Relaxed crystal structures

NaHSe (R3m), relaxed in r2SCAN+rVV10:
{"group": "R3m", "cell": {"a": 4.596, "c": 9.273}, "sites": [["Na", "3a", 0, 0, 0], ["Se", "3a", 0, 0, 0.5083], ["H", "3a", 0, 0, 0.3495]]}

NaLiTe (F-43m), relaxed in r2SCAN+rVV10:
{"group": "F-43m", "cell": {"a": 6.915}, "sites": [["Te", "4a", 0, 0, 0], ["Na", "4c", 0.25, 0.25, 0.25], ["Li", "4d", 0.75, 0.75, 0.75]]}

NaBeAs (P-6m2), relaxed in r2SCAN+rVV10:
{"group": "P-6m2", "cell": {"a": 3.796, "c": 4.523}, "sites": [["Na", "1a", 0, 0, 0], ["Be", "1d", "1/3", "2/3", 0.5], ["As", "1f", "2/3", "1/3", 0.5]]}

NaBeN (P-6m2), relaxed in r2SCAN+rVV10:
{"group": "P-6m2", "cell": {"a": 2.93, "c": 3.993}, "sites": [["Na", "1a", 0, 0, 0], ["Be", "1d", "1/3", "2/3", 0.5], ["N", "1f", "2/3", "1/3", 0.5]]}

NaLiTe (P-6m2), relaxed in r2SCAN+rVV10:
{"group": "P-6m2", "cell": {"a": 4.561, "c": 4.444}, "sites": [["Na", "1a", 0, 0, 0], ["Li", "1d", "1/3", "2/3", 0.5], ["Te", "1f", "2/3", "1/3", 0.5]]}

NaMgP (F-43m), relaxed in r2SCAN+rVV10:
{"group": "F-43m", "cell": {"a": 6.312}, "sites": [["P", "4a", 0, 0, 0], ["Na", "4c", 0.25, 0.25, 0.25], ["Mg", "4d", 0.75, 0.75, 0.75]]}

NaMgN (P-6m2), relaxed in r2SCAN+rVV10:
{"group": "P-6m2", "cell": {"a": 3.504, "c": 4.241}, "sites": [["Na", "1a", 0, 0, 0], ["Mg", "1d", "1/3", "2/3", 0.5], ["N", "1f", "2/3", "1/3", 0.5]]}

NaZnP (F-43m), relaxed in r2SCAN+rVV10:
{"group": "F-43m", "cell": {"a": 6.05}, "sites": [["P", "4a", 0, 0, 0], ["Na", "4c", 0.25, 0.25, 0.25], ["Zn", "4d", 0.75, 0.75, 0.75]]}
